Relaxed structures from a DFT study of Ni on Te's site in free-standing monolayer 2H-MoTe2

They can include metastable forms and reference structures, such as a clean host or a free molecule. Learned potentials proposed many of the starting structures, and made any amorphous part.

A slab (Mo36NiTe71, charge +2), relaxed in r2SCAN+rVV10:
108
Lattice="21.2375 0 0 -10.6187 18.3922 0 0 0 20" pbc="T T F"
Te -1.784 5.198 8.089
Te -8.779 17.313 8.089
Te -0.055 2.012 8.151
Te 17.679 2.056 8.198
Te 8.85 17.348 8.198
Te 3.469 2.063 8.266
Te 7.055 2.057 8.301
Te 10.606 2.052 8.314
Te 14.161 2.064 8.313
Te 1.752 5.038 8.266
Te 5.279 5.092 8.315
Te 8.825 5.106 8.319
Te 12.366 5.108 8.304
Te 15.917 5.113 8.265
Te 3.539 8.147 8.3
Te -3.546 8.203 8.264
Te 0.014 8.181 8.278
Te 7.065 8.156 8.319
Te 10.595 8.161 8.298
Te 14.141 8.178 8.281
Te -5.303 11.243 8.271
Te 1.79 11.245 8.305
Te 5.31 11.225 8.314
Te 8.837 11.221 8.304
Te 12.383 11.223 8.281
Te -1.754 11.26 8.274
Te -7.058 14.285 8.264
Te -3.514 14.309 8.274
Te 0.023 14.318 8.3
Te 3.564 14.316 8.315
Te 7.098 14.297 8.313
Te 10.617 14.293 8.265
Te -5.297 17.379 8.278
Te -1.755 17.386 8.304
Te 1.792 17.386 8.315
Te 5.339 17.388 8.31
Mo -1.807 3.208 9.895
Mo -10.513 18.29 9.895
Mo 1.615 2.976 10.027
Mo -3.505 6.112 10.021
Mo -0.047 6.065 10.018
Mo -8.848 15.366 10.021
Mo -7.159 18.385 10.017
Mo 7.073 0.017 10.088
Mo 10.634 0.012 10.109
Mo 14.196 0.022 10.106
Mo 17.773 0.044 10.076
Mo 5.249 3.038 10.095
Mo 8.824 3.064 10.113
Mo 12.383 3.072 10.109
Mo 15.996 3.08 10.07
Mo 3.486 6.093 10.095
Mo 7.049 6.113 10.118
Mo 10.606 6.133 10.11
Mo 14.161 6.135 10.079
Mo -1.768 9.209 10.061
Mo 1.781 9.182 10.088
Mo 5.296 9.176 10.113
Mo 8.845 9.185 10.109
Mo 12.369 9.185 10.087
Mo 15.92 9.202 10.07
Mo -3.535 12.264 10.074
Mo 0.009 12.267 10.091
Mo 3.558 12.269 10.109
Mo 7.082 12.253 10.109
Mo 10.624 12.261 10.078
Mo 14.159 12.251 10.07
Mo -5.297 15.322 10.06
Mo -1.76 15.333 10.09
Mo 1.789 15.338 10.107
Mo 5.348 15.348 10.106
Mo 8.896 15.377 10.07
Ni -0.836 1.561 11.244
Te 3.385 2.012 11.844
Te 1.666 4.991 11.843
Te -1.754 5.084 11.841
Te -0.011 8.126 11.835
Te -3.531 8.158 11.839
Te -7.089 14.32 11.839
Te -8.863 17.396 11.841
Te -5.357 17.385 11.834
Te 7.031 2.038 11.9
Te 10.61 2.05 11.909
Te 14.205 2.076 11.882
Te 17.823 2.089 11.878
Te 5.255 5.078 11.898
Te 8.831 5.104 11.911
Te 12.394 5.119 11.897
Te 15.961 5.135 11.851
Te 3.511 8.135 11.9
Te 7.066 8.161 11.911
Te 10.614 8.172 11.908
Te 14.159 8.18 11.877
Te -5.306 11.242 11.873
Te -1.768 11.237 11.876
Te 1.773 11.231 11.889
Te 5.31 11.229 11.91
Te 8.861 11.239 11.897
Te 12.394 11.237 11.877
Te -3.541 14.308 11.875
Te 0.007 14.309 11.893
Te 3.567 14.32 11.902
Te 7.131 14.329 11.882
Te 10.657 14.32 11.851
Te -1.776 17.378 11.889
Te 1.796 17.387 11.902
Te 5.369 17.405 11.886
Te 8.951 17.455 11.877

A slab (Mo36NiTe71, charge +2, net moment 2 μB), relaxed in r2SCAN+rVV10:
108
Lattice="21.2375 0 0 -10.6187 18.3922 0 0 0 20" pbc="T T F"
Te 0.002 2.046 8.125
Te -1.782 5.12 8.138
Te -8.846 17.355 8.138
Te 3.532 2.062 8.184
Te 17.698 2.061 8.177
Te 1.781 5.095 8.183
Te 8.863 17.363 8.177
Te 7.078 2.055 8.256
Te 10.619 2.052 8.273
Te 14.16 2.054 8.261
Te 5.305 5.107 8.271
Te 8.848 5.111 8.275
Te 12.383 5.113 8.272
Te 15.93 5.112 8.254
Te -3.547 8.175 8.252
Te 0.006 8.169 8.255
Te 3.548 8.169 8.256
Te 7.079 8.174 8.275
Te 10.617 8.174 8.273
Te 14.153 8.175 8.264
Te -5.308 11.241 8.265
Te -1.767 11.242 8.254
Te 1.777 11.242 8.264
Te 5.316 11.238 8.273
Te 8.849 11.234 8.272
Te 12.386 11.236 8.264
Te -7.083 14.3 8.252
Te -3.537 14.308 8.254
Te 0.008 14.311 8.266
Te 3.551 14.308 8.268
Te 7.088 14.303 8.26
Te 10.621 14.307 8.253
Te -5.312 17.38 8.255
Te -1.765 17.376 8.264
Te 1.777 17.38 8.268
Te 5.323 17.379 8.258
Mo 0.041 0.001 9.931
Mo -1.749 3.102 9.931
Mo 3.463 0.027 9.994
Mo 17.766 0.04 10.007
Mo 1.732 3.045 9.955
Mo 5.27 3.042 10.043
Mo 15.968 3.06 10.037
Mo -3.497 6.102 10.027
Mo -0.015 6.052 9.994
Mo 3.498 6.11 10.043
Mo -1.774 9.189 10.045
Mo -5.319 15.328 10.045
Mo -8.854 15.379 10.027
Mo 8.863 15.366 10.037
Mo 7.077 0.021 10.052
Mo 10.621 0.008 10.066
Mo 14.179 0.015 10.057
Mo 8.838 3.065 10.07
Mo 12.398 3.07 10.069
Mo 7.076 6.13 10.07
Mo 10.615 6.136 10.074
Mo 14.164 6.131 10.06
Mo 1.786 9.185 10.052
Mo 5.303 9.189 10.07
Mo 8.851 9.192 10.074
Mo 12.388 9.197 10.069
Mo 15.925 9.191 10.058
Mo -3.533 12.266 10.057
Mo -0.002 12.26 10.058
Mo 3.547 12.261 10.066
Mo 7.087 12.269 10.068
Mo 10.621 12.268 10.06
Mo 14.152 12.263 10.058
Mo -1.773 15.328 10.059
Mo 1.782 15.335 10.063
Mo 5.331 15.339 10.057
Ni -0.109 1.979 11.367
Te 3.433 2.036 11.812
Te 17.806 2.062 11.81
Te -1.723 5.04 11.824
Te 1.709 5.022 11.812
Te 5.28 5.093 11.84
Te 15.956 5.105 11.835
Te -3.528 8.146 11.837
Te 0 8.119 11.807
Te -7.098 14.33 11.837
Te 10.629 14.333 11.834
Te -8.886 17.446 11.824
Te -5.358 17.4 11.808
Te 5.366 17.404 11.826
Te 8.918 17.456 11.81
Te 7.046 2.048 11.858
Te 10.621 2.048 11.865
Te 14.196 2.055 11.852
Te 8.843 5.106 11.871
Te 12.396 5.112 11.866
Te 3.526 8.145 11.857
Te 7.073 8.172 11.871
Te 10.622 8.177 11.875
Te 14.164 8.172 11.863
Te -5.306 11.242 11.852
Te -1.769 11.228 11.853
Te 1.769 11.23 11.854
Te 5.314 11.24 11.865
Te 8.855 11.246 11.866
Te 12.389 11.247 11.863
Te -3.55 14.314 11.853
Te 0.004 14.308 11.854
Te 3.558 14.315 11.857
Te 7.107 14.333 11.852
Te -1.779 17.376 11.854
Te 1.786 17.383 11.858

A slab (Mo36NiTe71, charge +2), relaxed in r2SCAN+rVV10:
108
Lattice="21.2375 0 0 -10.6187 18.3922 0 0 0 20" pbc="T T F"
Te -1.802 5.271 8.04
Te -8.724 17.262 8.04
Te 5.291 17.36 8.226
Te 3.486 2.047 8.273
Te 7.064 2.056 8.306
Te 10.606 2.056 8.314
Te 14.166 2.066 8.314
Te 17.678 2.066 8.273
Te 1.745 5.062 8.273
Te 5.282 5.093 8.331
Te 8.829 5.108 8.322
Te 12.368 5.11 8.315
Te 15.911 5.14 8.278
Te -3.562 8.224 8.282
Te 0.013 8.188 8.306
Te 3.542 8.156 8.306
Te 7.068 8.157 8.322
Te 10.597 8.161 8.312
Te 14.132 8.181 8.297
Te -5.303 11.244 8.29
Te 1.785 11.248 8.303
Te 5.313 11.223 8.313
Te 8.84 11.221 8.314
Te 12.381 11.214 8.296
Te -1.756 11.26 8.285
Te -7.047 14.261 8.282
Te -3.515 14.307 8.285
Te 0.017 14.315 8.302
Te 3.56 14.307 8.317
Te 7.102 14.301 8.313
Te 10.637 14.275 8.277
Te 8.858 17.342 8.272
Te -5.291 17.376 8.307
Te -1.755 17.38 8.303
Te 1.781 17.387 8.317
Te -0.106 1.982 8.419
Mo -1.865 3.482 9.953
Mo -3.504 6.133 10.049
Mo -0.069 6.052 10.043
Mo -8.829 15.357 10.048
Mo -10.306 18.101 9.952
Mo -7.183 18.373 10.042
Mo 7.093 0.019 10.098
Mo 10.623 0.016 10.109
Mo 14.219 0.001 10.094
Mo 1.698 3.025 10.053
Mo 5.258 3.027 10.107
Mo 8.828 3.068 10.117
Mo 12.383 3.068 10.11
Mo 15.976 3.114 10.069
Mo 3.48 6.105 10.107
Mo 7.057 6.118 10.122
Mo 10.603 6.13 10.118
Mo 14.156 6.141 10.098
Mo -1.78 9.215 10.076
Mo 1.793 9.199 10.097
Mo 5.301 9.177 10.117
Mo 8.84 9.183 10.118
Mo 12.367 9.184 10.106
Mo 15.903 9.207 10.09
Mo 14.155 12.235 10.09
Mo -3.53 12.268 10.089
Mo 0.009 12.266 10.096
Mo 3.555 12.257 10.108
Mo 7.079 12.256 10.109
Mo 10.626 12.255 10.097
Mo -5.298 15.309 10.076
Mo -1.762 15.333 10.096
Mo 1.784 15.335 10.103
Mo 8.914 15.345 10.068
Mo 5.34 15.38 10.093
Mo 6.993 18.342 10.064
Ni 19.809 1.218 10.53
Te -0.004 8.144 11.84
Te -5.338 17.383 11.84
Te 3.421 2.007 11.869
Te 7.048 2.039 11.91
Te 10.614 2.049 11.912
Te 14.209 2.065 11.872
Te 17.833 2.096 11.867
Te 1.678 5.025 11.869
Te 5.264 5.083 11.898
Te 8.832 5.104 11.92
Te 12.387 5.112 11.905
Te 15.957 5.144 11.87
Te 3.52 8.15 11.909
Te -3.547 8.186 11.863
Te 7.066 8.162 11.919
Te 10.607 8.168 11.919
Te 14.149 8.18 11.901
Te -5.301 11.245 11.89
Te -1.764 11.244 11.889
Te 1.774 11.241 11.899
Te 5.311 11.233 11.912
Te 8.851 11.237 11.905
Te 12.389 11.229 11.9
Te -7.073 14.293 11.863
Te -3.533 14.309 11.889
Te 0.011 14.312 11.895
Te 3.568 14.317 11.887
Te 7.123 14.338 11.871
Te 10.664 14.313 11.869
Te -1.767 17.374 11.899
Te 1.795 17.389 11.888
Te 5.316 17.374 11.938
Te 8.963 17.461 11.867
Te -1.781 5.181 11.96
Te -8.792 17.325 11.96

A slab (Mo36NiTe71, charge +2, net moment 2 μB), relaxed in r2SCAN+rVV10:
108
Lattice="21.2375 0 0 -10.6187 18.3922 0 0 0 20" pbc="T T F"
Te -0.051 2.014 8.123
Te -1.79 5.179 8.099
Te -8.798 17.318 8.1
Te 17.678 2.062 8.195
Te -3.551 8.2 8.245
Te -7.063 14.282 8.245
Te 8.854 17.344 8.195
Te 3.465 2.062 8.252
Te 7.049 2.056 8.288
Te 10.607 2.053 8.305
Te 14.156 2.058 8.293
Te 1.749 5.036 8.252
Te 5.278 5.091 8.305
Te 8.823 5.101 8.307
Te 12.364 5.107 8.292
Te 15.915 5.11 8.26
Te 3.535 8.142 8.288
Te 0.013 8.178 8.263
Te 7.059 8.156 8.307
Te 10.598 8.163 8.293
Te 14.141 8.173 8.266
Te -5.303 11.243 8.264
Te 1.786 11.244 8.291
Te 5.312 11.226 8.305
Te 8.835 11.22 8.292
Te 12.378 11.226 8.266
Te -1.756 11.253 8.261
Te -3.521 14.311 8.26
Te 0.024 14.319 8.288
Te 3.564 14.314 8.303
Te 7.09 14.297 8.294
Te 10.613 14.293 8.261
Te -5.299 17.38 8.263
Te -1.758 17.382 8.291
Te 1.789 17.388 8.303
Te 5.347 17.392 8.306
Mo -1.784 3.172 9.897
Mo -10.534 18.327 9.896
Mo 1.607 2.971 10.015
Mo -3.509 6.127 10.013
Mo -0.044 6.07 10.005
Mo -1.774 9.199 10.047
Mo -5.309 15.321 10.047
Mo -8.837 15.355 10.013
Mo -7.154 18.385 10.005
Mo 7.073 0.017 10.075
Mo 10.625 0.011 10.097
Mo 14.19 0.022 10.095
Mo 17.792 0.054 10.062
Mo 5.242 3.037 10.084
Mo 8.819 3.057 10.102
Mo 12.391 3.073 10.097
Mo 15.97 3.072 10.061
Mo 3.482 6.087 10.084
Mo 7.051 6.115 10.106
Mo 10.6 6.127 10.098
Mo 14.152 6.134 10.068
Mo 1.781 9.182 10.076
Mo 5.286 9.175 10.102
Mo 8.836 9.182 10.098
Mo 12.382 9.192 10.076
Mo 15.917 9.196 10.057
Mo -3.527 12.269 10.061
Mo 0.002 12.266 10.077
Mo 3.552 12.262 10.097
Mo 7.087 12.26 10.097
Mo 10.618 12.254 10.068
Mo 14.152 12.252 10.057
Mo -1.765 15.326 10.077
Mo 1.792 15.34 10.095
Mo 5.345 15.344 10.095
Mo 8.876 15.361 10.062
Ni -0.75 1.612 11.332
Te 3.379 2.009 11.831
Te 1.659 4.988 11.831
Te -1.756 5.08 11.819
Te 15.956 5.131 11.837
Te -0.012 8.125 11.823
Te -3.536 8.16 11.834
Te -7.09 14.315 11.834
Te 10.652 14.318 11.838
Te -8.867 17.397 11.819
Te -5.358 17.385 11.823
Te 7.025 2.037 11.889
Te 10.612 2.05 11.895
Te 14.197 2.069 11.88
Te 17.814 2.093 11.863
Te 5.254 5.077 11.887
Te 8.828 5.099 11.901
Te 12.39 5.118 11.887
Te 3.506 8.131 11.89
Te 7.06 8.161 11.901
Te 10.617 8.173 11.89
Te 14.16 8.176 11.869
Te -5.306 11.242 11.852
Te -1.77 11.23 11.862
Te 1.767 11.23 11.876
Te 5.312 11.231 11.895
Te 8.858 11.237 11.887
Te 12.391 11.24 11.869
Te -3.548 14.31 11.862
Te 0.007 14.31 11.878
Te 3.566 14.316 11.89
Te 7.12 14.327 11.88
Te -1.78 17.373 11.876
Te 1.792 17.388 11.89
Te 5.378 17.41 11.866
Te 8.95 17.448 11.863

A slab (Mo36NiTe71), relaxed in r2SCAN+rVV10:
108
Lattice="21.2375 0 0 -10.6187 18.3922 0 0 0 20" pbc="T T F"
Te 0.001 2.043 8.117
Te 3.545 2.059 8.177
Te 17.693 2.059 8.176
Te -1.785 5.105 8.175
Te 1.786 5.106 8.176
Te -8.858 17.358 8.178
Te 8.859 17.359 8.177
Te 7.083 2.048 8.266
Te 10.619 2.047 8.296
Te 14.155 2.048 8.265
Te 5.309 5.109 8.282
Te 8.851 5.111 8.287
Te 12.387 5.111 8.286
Te 15.93 5.108 8.281
Te -3.545 8.176 8.265
Te 0 8.168 8.271
Te 3.546 8.176 8.264
Te 7.082 8.175 8.286
Te 10.619 8.175 8.303
Te 14.156 8.175 8.286
Te -5.312 11.239 8.297
Te -1.772 11.241 8.273
Te 1.772 11.241 8.273
Te 5.313 11.239 8.296
Te 8.85 11.238 8.288
Te 12.388 11.238 8.288
Te -7.081 14.301 8.267
Te -3.541 14.305 8.274
Te 0 14.306 8.289
Te 3.541 14.304 8.273
Te 7.082 14.3 8.266
Te 10.619 14.307 8.284
Te -5.316 17.375 8.274
Te -1.769 17.373 8.274
Te 1.769 17.372 8.273
Te 5.316 17.374 8.272
Mo 0.001 0.036 9.934
Mo -1.738 3.047 9.932
Mo 1.739 3.049 9.933
Mo 3.473 0.04 10.006
Mo 17.764 0.039 10.004
Mo 5.278 3.038 10.044
Mo 15.96 3.038 10.042
Mo -3.499 6.117 10.042
Mo 0 6.054 10.003
Mo 3.499 6.119 10.042
Mo -8.84 15.37 10.046
Mo 8.84 15.369 10.045
Mo 7.079 0.015 10.062
Mo 14.159 0.014 10.061
Mo 8.833 3.07 10.08
Mo 12.405 3.07 10.079
Mo 7.082 6.133 10.078
Mo 10.619 6.123 10.089
Mo 14.157 6.132 10.078
Mo -1.781 9.19 10.06
Mo 1.782 9.19 10.06
Mo 5.305 9.18 10.08
Mo 8.842 9.201 10.089
Mo 12.396 9.2 10.089
Mo 15.933 9.18 10.08
Mo 0 12.249 10.072
Mo -3.532 12.267 10.076
Mo 3.532 12.267 10.076
Mo 7.091 12.274 10.081
Mo 10.619 12.259 10.08
Mo 14.147 12.274 10.081
Mo -5.321 15.321 10.063
Mo -1.781 15.334 10.073
Mo 1.782 15.334 10.073
Mo 5.322 15.32 10.062
Mo 0 18.384 10.076
Ni 0.003 2.041 11.395
Te 3.428 2.049 11.81
Te 17.81 2.048 11.809
Te -1.715 5.01 11.807
Te 1.716 5.012 11.808
Te 5.277 5.092 11.835
Te 15.961 5.091 11.835
Te 0 8.113 11.812
Te 10.619 14.343 11.837
Te -5.362 17.402 11.814
Te 5.362 17.402 11.813
Te -8.908 17.468 11.811
Te 8.907 17.468 11.809
Te 7.043 2.046 11.862
Te 10.619 2.043 11.864
Te 14.195 2.045 11.861
Te 8.84 5.105 11.881
Te 12.399 5.105 11.881
Te -3.521 8.142 11.86
Te 3.522 8.143 11.861
Te 7.071 8.169 11.881
Te 10.619 8.174 11.878
Te 14.167 8.168 11.881
Te -5.308 11.24 11.864
Te -1.767 11.225 11.867
Te 1.768 11.225 11.866
Te 5.308 11.24 11.863
Te 8.85 11.25 11.882
Te 12.388 11.25 11.883
Te -7.098 14.336 11.864
Te -3.551 14.314 11.868
Te 0 14.305 11.857
Te 3.551 14.314 11.867
Te 7.098 14.336 11.862
Te -1.783 17.377 11.868
Te 1.784 17.377 11.867

A slab (Mo36NiTe71, net moment 2 μB), relaxed in r2SCAN+rVV10:
108
Lattice="21.2375 0 0 -10.6187 18.3922 0 0 0 20" pbc="T T F"
Te -0.042 2.02 8.132
Te -1.792 5.196 8.108
Te -8.784 17.307 8.106
Te 3.487 2.057 8.248
Te 17.68 2.05 8.203
Te 1.755 5.057 8.248
Te 8.846 17.353 8.202
Te 10.608 2.05 8.305
Te 7.058 2.05 8.288
Te 14.154 2.054 8.286
Te 5.282 5.093 8.302
Te 8.828 5.104 8.306
Te 12.371 5.108 8.294
Te 15.916 5.117 8.261
Te -3.551 8.203 8.254
Te 0.008 8.19 8.261
Te 3.535 8.153 8.288
Te 7.064 8.159 8.306
Te 10.601 8.165 8.299
Te 14.145 8.177 8.277
Te -5.305 11.242 8.273
Te 1.782 11.246 8.286
Te 5.309 11.228 8.305
Te 8.839 11.226 8.293
Te 12.384 11.228 8.277
Te -1.759 11.255 8.267
Te -7.059 14.281 8.253
Te -3.521 14.306 8.267
Te 0.017 14.315 8.29
Te 3.554 14.31 8.295
Te 7.087 14.297 8.286
Te 10.619 14.291 8.26
Te -5.291 17.37 8.261
Te -1.758 17.378 8.286
Te 1.781 17.381 8.295
Te 5.32 17.377 8.285
Mo -1.773 3.207 9.9
Mo -10.497 18.318 9.898
Mo 17.745 0.027 10.037
Mo 1.631 2.985 10.007
Mo 15.958 3.074 10.05
Mo -3.516 6.135 10.019
Mo -0.038 6.097 10.006
Mo -8.834 15.345 10.019
Mo 8.872 15.351 10.049
Mo -7.127 18.376 10.006
Mo 7.079 0.005 10.072
Mo 10.625 0.001 10.091
Mo 14.179 0.015 10.082
Mo 5.256 3.038 10.076
Mo 8.824 3.062 10.097
Mo 12.392 3.069 10.091
Mo 3.489 6.099 10.076
Mo 7.054 6.116 10.101
Mo 10.605 6.124 10.096
Mo 14.155 6.136 10.071
Mo -1.774 9.205 10.051
Mo 1.774 9.193 10.072
Mo 5.294 9.177 10.096
Mo 8.836 9.189 10.096
Mo 12.382 9.192 10.081
Mo 15.922 9.198 10.065
Mo -3.531 12.266 10.066
Mo 0.006 12.263 10.076
Mo 3.544 12.267 10.091
Mo 7.084 12.263 10.091
Mo 10.621 12.257 10.07
Mo 14.157 12.256 10.064
Mo -5.303 15.319 10.051
Mo -1.766 15.332 10.076
Mo 1.787 15.337 10.088
Mo 5.332 15.337 10.082
Ni -0.422 1.799 11.274
Te 3.396 2.006 11.82
Te 17.827 2.091 11.808
Te 1.666 5.003 11.82
Te -1.748 5.089 11.828
Te 15.958 5.12 11.836
Te -0.01 8.139 11.825
Te -3.533 8.162 11.838
Te -7.087 14.318 11.838
Te 10.643 14.326 11.835
Te -8.855 17.399 11.827
Te -5.345 17.379 11.824
Te 8.955 17.461 11.809
Te 7.033 2.034 11.878
Te 10.614 2.046 11.883
Te 14.2 2.062 11.869
Te 5.256 5.078 11.876
Te 8.83 5.101 11.894
Te 12.395 5.113 11.881
Te 3.508 8.139 11.878
Te 7.062 8.162 11.893
Te 10.614 8.172 11.885
Te 14.162 8.176 11.869
Te -5.305 11.242 11.858
Te -1.768 11.235 11.861
Te 1.769 11.233 11.874
Te 5.309 11.235 11.883
Te 8.855 11.244 11.881
Te 12.391 11.243 11.869
Te -3.543 14.309 11.861
Te 0.006 14.309 11.87
Te 3.561 14.317 11.881
Te 7.117 14.333 11.868
Te -1.776 17.373 11.874
Te 1.79 17.383 11.881
Te 5.362 17.401 11.854

A slab (Mo36NiTe71, net moment 4 μB), relaxed in r2SCAN+rVV10:
108
Lattice="21.2375 0 0 -10.6187 18.3922 0 0 0 20" pbc="T T F"
Te 0.001 2.044 8.14
Te 3.574 2.026 8.167
Te 17.665 2.026 8.167
Te -1.771 5.148 8.166
Te 1.771 5.149 8.166
Te 5.311 5.11 8.24
Te 15.928 5.11 8.24
Te 0 8.201 8.232
Te 10.619 14.305 8.24
Te -8.815 17.351 8.166
Te -5.286 17.358 8.233
Te 5.287 17.358 8.233
Te 8.816 17.351 8.166
Te 7.088 2.047 8.254
Te 10.619 2.046 8.262
Te 14.151 2.047 8.254
Te 8.851 5.111 8.265
Te 12.387 5.111 8.266
Te -3.546 8.18 8.253
Te 3.547 8.181 8.253
Te 7.082 8.176 8.265
Te 10.619 8.175 8.267
Te 14.156 8.176 8.265
Te -5.31 11.239 8.261
Te -1.771 11.247 8.257
Te 1.772 11.247 8.257
Te 5.311 11.24 8.261
Te 8.85 11.238 8.265
Te 12.389 11.238 8.265
Te -7.077 14.297 8.253
Te -3.534 14.301 8.257
Te 0 14.306 8.259
Te 3.535 14.301 8.257
Te 7.078 14.297 8.253
Te -1.763 17.369 8.257
Te 1.764 17.37 8.258
Mo 1.809 3.089 9.919
Mo 19.43 3.089 9.92
Mo 10.619 18.347 9.92
Mo 3.544 -0.001 9.999
Mo 7.077 -0.001 10.043
Mo 14.161 -0.001 10.043
Mo 17.695 -0.002 9.999
Mo 5.285 3.062 10.024
Mo 15.953 3.062 10.024
Mo -3.524 6.112 10.023
Mo 0 6.136 9.999
Mo 3.524 6.112 10.023
Mo -1.766 9.196 10.042
Mo 1.767 9.196 10.042
Mo -5.308 15.33 10.043
Mo 5.309 15.33 10.042
Mo -8.857 15.35 10.023
Mo 8.858 15.35 10.023
Mo 10.619 0.003 10.056
Mo 8.849 3.066 10.057
Mo 12.389 3.066 10.057
Mo 7.07 6.126 10.052
Mo 10.619 6.134 10.063
Mo 14.168 6.126 10.052
Mo -5.309 9.197 10.056
Mo 5.31 9.197 10.056
Mo 8.852 9.195 10.062
Mo 12.387 9.195 10.062
Mo -7.078 12.262 10.056
Mo -3.541 12.261 10.056
Mo 0 12.263 10.054
Mo 3.542 12.261 10.055
Mo 7.08 12.262 10.056
Mo 10.619 12.273 10.052
Mo -1.769 15.327 10.054
Mo 1.77 15.327 10.054
Ni 0.001 2.043 11.195
Te 3.463 2.037 11.795
Te 7.052 2.047 11.832
Te 14.187 2.047 11.832
Te 17.776 2.037 11.795
Te -1.724 5.047 11.795
Te 1.725 5.048 11.794
Te 5.284 5.095 11.829
Te 15.955 5.095 11.83
Te -3.528 8.149 11.831
Te 3.529 8.15 11.831
Te 0 8.156 11.824
Te -1.769 11.233 11.845
Te 1.77 11.233 11.845
Te -7.095 14.328 11.831
Te -3.545 14.309 11.845
Te 0 14.305 11.849
Te 3.546 14.309 11.845
Te 7.096 14.328 11.831
Te 10.619 14.335 11.829
Te -8.88 17.441 11.794
Te -5.325 17.38 11.824
Te -1.775 17.374 11.846
Te 1.776 17.374 11.846
Te 5.326 17.38 11.824
Te 8.881 17.441 11.794
Te 10.619 2.045 11.853
Te 8.841 5.108 11.851
Te 12.397 5.108 11.851
Te 7.074 8.169 11.85
Te 10.619 8.175 11.86
Te 14.164 8.169 11.851
Te -5.309 11.24 11.852
Te 5.31 11.24 11.852
Te 8.852 11.248 11.85
Te 12.386 11.248 11.851

A slab (Mo36NiTe71), relaxed in r2SCAN+rVV10:
108
Lattice="21.2375 0 0 -10.6187 18.3922 0 0 0 20" pbc="T T F"
Te -1.792 5.224 8.085
Te -8.76 17.294 8.086
Te -0.066 2.005 8.189
Te -3.546 8.225 8.232
Te -7.038 14.275 8.232
Te 3.468 2.062 8.253
Te 7.055 2.057 8.294
Te 10.614 2.053 8.318
Te 14.169 2.053 8.313
Te 17.687 2.057 8.261
Te 1.75 5.038 8.253
Te 5.279 5.091 8.312
Te 8.827 5.105 8.308
Te 12.375 5.105 8.296
Te 15.922 5.113 8.275
Te 3.539 8.147 8.294
Te 0.019 8.191 8.267
Te 7.065 8.158 8.308
Te 10.601 8.164 8.297
Te 14.148 8.179 8.261
Te -5.293 11.249 8.257
Te 5.315 11.231 8.318
Te 8.838 11.23 8.295
Te 12.387 11.228 8.261
Te -1.743 11.266 8.256
Te 1.796 11.252 8.289
Te -3.504 14.316 8.256
Te 0.034 14.325 8.297
Te 3.569 14.321 8.317
Te 7.092 14.31 8.313
Te 10.62 14.298 8.276
Te -5.286 17.379 8.268
Te -1.747 17.387 8.289
Te 1.798 17.388 8.318
Te 5.344 17.39 8.331
Te 8.855 17.354 8.261
Mo -1.788 3.27 9.931
Mo -10.451 18.274 9.931
Mo 1.623 2.981 10.011
Mo -0.037 6.082 10.005
Mo -3.505 6.176 10.011
Mo -5.311 9.205 10.048
Mo -1.776 9.219 10.04
Mo -7.073 12.256 10.048
Mo -8.792 15.334 10.011
Mo -5.293 15.31 10.04
Mo -7.14 18.385 10.006
Mo 7.088 0.013 10.075
Mo 10.629 0.005 10.104
Mo 14.187 0.016 10.117
Mo 17.736 0.022 10.132
Mo 5.246 3.035 10.085
Mo 8.821 3.068 10.103
Mo 12.396 3.075 10.104
Mo 15.96 3.084 10.079
Mo 3.481 6.092 10.085
Mo 7.055 6.117 10.105
Mo 10.607 6.124 10.096
Mo 14.153 6.151 10.066
Mo 1.785 9.197 10.074
Mo 5.297 9.171 10.103
Mo 8.837 9.189 10.096
Mo 12.39 9.197 10.069
Mo 10.633 12.247 10.066
Mo -3.518 12.274 10.052
Mo 0.015 12.266 10.076
Mo 3.549 12.268 10.103
Mo 7.091 12.263 10.104
Mo -1.759 15.338 10.076
Mo 1.795 15.342 10.106
Mo 5.337 15.343 10.117
Mo 8.88 15.346 10.08
Ni 20.066 1.368 10.982
Te 3.382 2.005 11.831
Te 1.657 4.992 11.831
Te -1.768 5.146 11.838
Te 15.962 5.156 11.832
Te -0.011 8.142 11.813
Te -3.534 8.192 11.834
Te -5.296 11.247 11.841
Te -7.061 14.301 11.834
Te 10.676 14.312 11.832
Te -8.816 17.354 11.839
Te -5.343 17.378 11.813
Te 7.031 2.036 11.884
Te 10.613 2.053 11.892
Te 14.195 2.074 11.893
Te 17.781 2.124 11.914
Te 5.256 5.078 11.881
Te 8.833 5.106 11.898
Te 12.4 5.126 11.884
Te 3.509 8.137 11.884
Te 7.068 8.162 11.898
Te 10.623 8.177 11.878
Te 14.167 8.189 11.86
Te -1.764 11.242 11.855
Te 1.77 11.233 11.88
Te 5.314 11.23 11.891
Te 8.869 11.241 11.884
Te 12.406 11.24 11.86
Te -3.535 14.31 11.856
Te 0.007 14.309 11.875
Te 3.56 14.312 11.903
Te 7.124 14.321 11.893
Te -1.775 17.374 11.881
Te 1.786 17.385 11.903
Te 5.345 17.391 11.914
Te 8.96 17.402 11.915
